Relaxed surfaces of TaSe3 (P21/m)

Miller indices refer to the conventional cell with roughly a = 10.3 Å, b = 3.5 Å, c = 15.8 Å, beta = 108.9°. A slab's termination, or an adsorbate's site, needn't be the most stable one. Unless it was free, the lattice is the bulk crystal's, which may come from another functional.

A (10-1) slab with O added as an adsorbate (OSe36Ta12), relaxed in RPBE with the first 30 atoms held:
49
Lattice="6.9764 0 0 0 15.7053 0 0 0 22.807" pbc="T T F"
Se 2.616 14.256 6.125
Se 6.104 14.256 6.125
Se 0.872 5.974 6.977
Se 4.36 5.974 6.977
Se 0.872 8.684 6.96
Se 4.36 8.684 6.96
Se 0.872 11.593 7.093
Se 4.36 11.593 7.093
Se 0.872 3.45 7.206
Se 4.36 3.45 7.206
Se 2.616 0.38 7.709
Se 6.104 0.38 7.709
Ta 0.872 14.113 8.155
Ta 4.36 14.113 8.155
Ta 2.616 10.048 8.411
Ta 6.104 10.048 8.411
Ta 2.616 4.83 8.661
Ta 6.104 4.83 8.661
Se 2.616 7.42 9.632
Se 6.104 7.42 9.632
Se 2.616 12.752 9.61
Se 6.104 12.752 9.61
Se 2.616 2.342 9.888
Se 6.104 2.342 9.888
Se 0.872 9.997 10.419
Se 4.36 9.997 10.419
Se 0.872 4.919 10.675
Se 4.36 4.919 10.675
Se 0.872 15.292 10.697
Se 4.36 15.292 10.697
Ta 0.872 7.53 11.631
Ta 4.36 7.532 11.652
Ta 0.872 2.184 11.896
Ta 4.36 2.271 11.919
Ta 2.619 13.942 12.161
Ta 6.101 13.943 12.161
Se 0.872 11.975 12.596
Se 4.36 11.966 12.592
Se 2.59 8.94 13.062
Se 6.131 8.939 13.064
Se 2.633 0.739 13.242
Se 6.088 0.739 13.242
O 0.871 3.326 13.263
Se 2.648 6.446 13.378
Se 6.072 6.446 13.378
Se 3.194 3.804 13.804
Se 5.525 3.803 13.805
Se 0.872 13.803 14.185
Se 4.361 13.779 14.189

A (10-1) slab with CO added as an adsorbate (COSe36Ta12), relaxed in RPBE with the first 30 atoms held:
50
Lattice="6.9764 0 0 0 15.7053 0 0 0 22.807" pbc="T T F"
Se 2.616 14.256 6.125
Se 6.104 14.256 6.125
Se 0.872 5.974 6.977
Se 4.36 5.974 6.977
Se 0.872 8.684 6.96
Se 4.36 8.684 6.96
Se 0.872 11.593 7.093
Se 4.36 11.593 7.093
Se 0.872 3.45 7.206
Se 4.36 3.45 7.206
Se 2.616 0.38 7.709
Se 6.104 0.38 7.709
Ta 0.872 14.113 8.155
Ta 4.36 14.113 8.155
Ta 2.616 10.048 8.411
Ta 6.104 10.048 8.411
Ta 2.616 4.83 8.661
Ta 6.104 4.83 8.661
Se 2.616 7.42 9.632
Se 6.104 7.42 9.632
Se 2.616 12.752 9.61
Se 6.104 12.752 9.61
Se 2.616 2.342 9.888
Se 6.104 2.342 9.888
Se 0.872 9.997 10.419
Se 4.36 9.997 10.419
Se 0.872 4.919 10.675
Se 4.36 4.919 10.675
Se 0.872 15.292 10.697
Se 4.36 15.292 10.697
Ta 0.872 7.509 11.647
Ta 4.36 7.509 11.646
Ta 0.872 2.294 11.896
Ta 4.36 2.295 11.895
Ta 2.616 13.933 12.156
Ta 6.104 13.933 12.156
Se 0.872 11.963 12.591
Se 4.36 11.963 12.59
Se 2.616 8.89 13.099
Se 6.104 8.89 13.1
Se 2.616 0.751 13.214
Se 6.104 0.75 13.214
Se 2.616 3.658 13.348
Se 6.104 3.658 13.348
Se 2.616 6.362 13.326
Se 6.104 6.362 13.326
Se 0.872 13.789 14.184
Se 4.36 13.788 14.184
O 4.012 10.355 17.261
C 4.194 9.266 17.545

A (10-1) slab with S added as an adsorbate (SSe36Ta12), relaxed in RPBE with the first 24 atoms held:
49
Lattice="6.9764 0 0 0 15.7053 0 0 0 22.807" pbc="T T F"
Se 2.616 14.257 6.125
Se 6.104 14.257 6.125
Se 0.872 5.974 6.977
Se 4.36 5.974 6.977
Se 0.872 8.684 6.96
Se 4.36 8.684 6.96
Se 0.872 11.594 7.093
Se 4.36 11.594 7.093
Se 0.872 3.45 7.205
Se 4.36 3.45 7.205
Se 2.616 0.38 7.709
Se 6.104 0.38 7.709
Ta 0.872 14.114 8.154
Ta 4.36 14.114 8.154
Ta 2.616 10.048 8.411
Ta 6.104 10.048 8.411
Ta 2.616 4.83 8.661
Ta 6.104 4.83 8.661
Se 2.616 7.42 9.632
Se 6.104 7.42 9.632
Se 2.616 12.752 9.61
Se 6.104 12.752 9.61
Se 2.616 2.342 9.887
Se 6.104 2.342 9.887
Se 0.873 9.999 10.411
Se 4.36 9.997 10.405
Se 0.87 4.929 10.673
Se 4.362 4.93 10.673
Se 0.868 15.288 10.719
Se 4.357 15.288 10.71
Ta 0.866 7.519 11.642
Ta 4.366 7.52 11.64
Ta 0.842 2.336 11.891
Ta 4.395 2.335 11.883
Ta 2.615 13.884 12.169
Ta 6.091 13.95 12.194
Se 0.841 11.976 12.632
Se 4.387 11.985 12.659
Se 2.625 0.698 13.13
Se 2.617 8.893 13.101
Se 6.104 8.914 13.079
Se 6.102 0.793 13.238
Se 2.617 3.657 13.335
Se 2.616 6.394 13.328
Se 6.104 6.377 13.327
Se 6.105 3.695 13.373
Se 0.895 13.817 14.214
Se 4.289 13.861 14.228
S 2.773 0.642 15.309

A (10-1) slab with S added as an adsorbate (SSe36Ta12), relaxed in RPBE with the first 24 atoms held:
49
Lattice="6.9764 0 0 0 15.7053 0 0 0 22.807" pbc="T T F"
Se 2.616 14.257 6.125
Se 6.104 14.257 6.125
Se 0.872 5.974 6.977
Se 4.36 5.974 6.977
Se 0.872 8.684 6.96
Se 4.36 8.684 6.96
Se 0.872 11.594 7.093
Se 4.36 11.594 7.093
Se 0.872 3.45 7.205
Se 4.36 3.45 7.205
Se 2.616 0.38 7.709
Se 6.104 0.38 7.709
Ta 0.872 14.114 8.154
Ta 4.36 14.114 8.154
Ta 2.616 10.048 8.411
Ta 6.104 10.048 8.411
Ta 2.616 4.83 8.661
Ta 6.104 4.83 8.661
Se 2.616 7.42 9.632
Se 6.104 7.42 9.632
Se 2.616 12.752 9.61
Se 6.104 12.752 9.61
Se 2.616 2.342 9.887
Se 6.104 2.342 9.887
Se 0.872 9.964 10.358
Se 4.36 10.021 10.422
Se 0.872 4.927 10.67
Se 4.36 4.929 10.671
Se 0.873 15.332 10.759
Se 4.362 15.278 10.801
Ta 0.872 7.526 11.643
Ta 4.361 7.531 11.653
Ta 0.871 2.336 11.89
Ta 4.36 2.322 11.886
Ta 2.54 13.977 12.328
Ta 6.181 13.977 12.328
Se 0.872 12.073 12.584
Se 4.36 12.065 12.701
Se 2.611 8.941 13.049
Se 6.11 8.941 13.049
Se 2.603 0.847 13.237
Se 6.116 0.846 13.238
Se 2.617 3.706 13.343
Se 6.101 3.704 13.345
Se 2.617 6.377 13.311
Se 6.105 6.377 13.31
Se 4.359 13.877 14.289
Se 0.875 14.137 14.534
S 0.886 0.148 15.858

A (10-1) slab with S added as an adsorbate (SSe36Ta12), relaxed in RPBE with the first 24 atoms held:
49
Lattice="6.9764 0 0 0 15.7053 0 0 0 22.807" pbc="T T F"
Se 2.616 14.257 6.125
Se 6.104 14.257 6.125
Se 0.872 5.974 6.977
Se 4.36 5.974 6.977
Se 0.872 8.684 6.96
Se 4.36 8.684 6.96
Se 0.872 11.594 7.093
Se 4.36 11.594 7.093
Se 0.872 3.45 7.205
Se 4.36 3.45 7.205
Se 2.616 0.38 7.709
Se 6.104 0.38 7.709
Ta 0.872 14.114 8.154
Ta 4.36 14.114 8.154
Ta 2.616 10.048 8.411
Ta 6.104 10.048 8.411
Ta 2.616 4.83 8.661
Ta 6.104 4.83 8.661
Se 2.616 7.42 9.632
Se 6.104 7.42 9.632
Se 2.616 12.752 9.61
Se 6.104 12.752 9.61
Se 2.616 2.342 9.887
Se 6.104 2.342 9.887
Se 0.872 9.998 10.379
Se 4.36 10.011 10.421
Se 0.872 4.927 10.672
Se 4.36 4.931 10.672
Se 0.872 15.294 10.721
Se 4.36 15.251 10.743
Ta 0.872 7.526 11.642
Ta 4.36 7.524 11.645
Ta 0.872 2.321 11.888
Ta 4.36 2.33 11.879
Ta 2.58 13.946 12.235
Ta 6.14 13.946 12.235
Se 4.36 12.001 12.647
Se 0.872 11.832 12.653
Se 2.614 8.911 13.088
Se 6.106 8.911 13.088
Se 2.634 0.799 13.214
Se 6.086 0.799 13.214
Se 2.617 3.686 13.343
Se 6.104 3.686 13.343
Se 2.616 6.386 13.325
Se 6.105 6.386 13.325
Se 4.36 13.786 14.249
Se 0.872 14.286 14.342
S 0.872 12.107 15.001
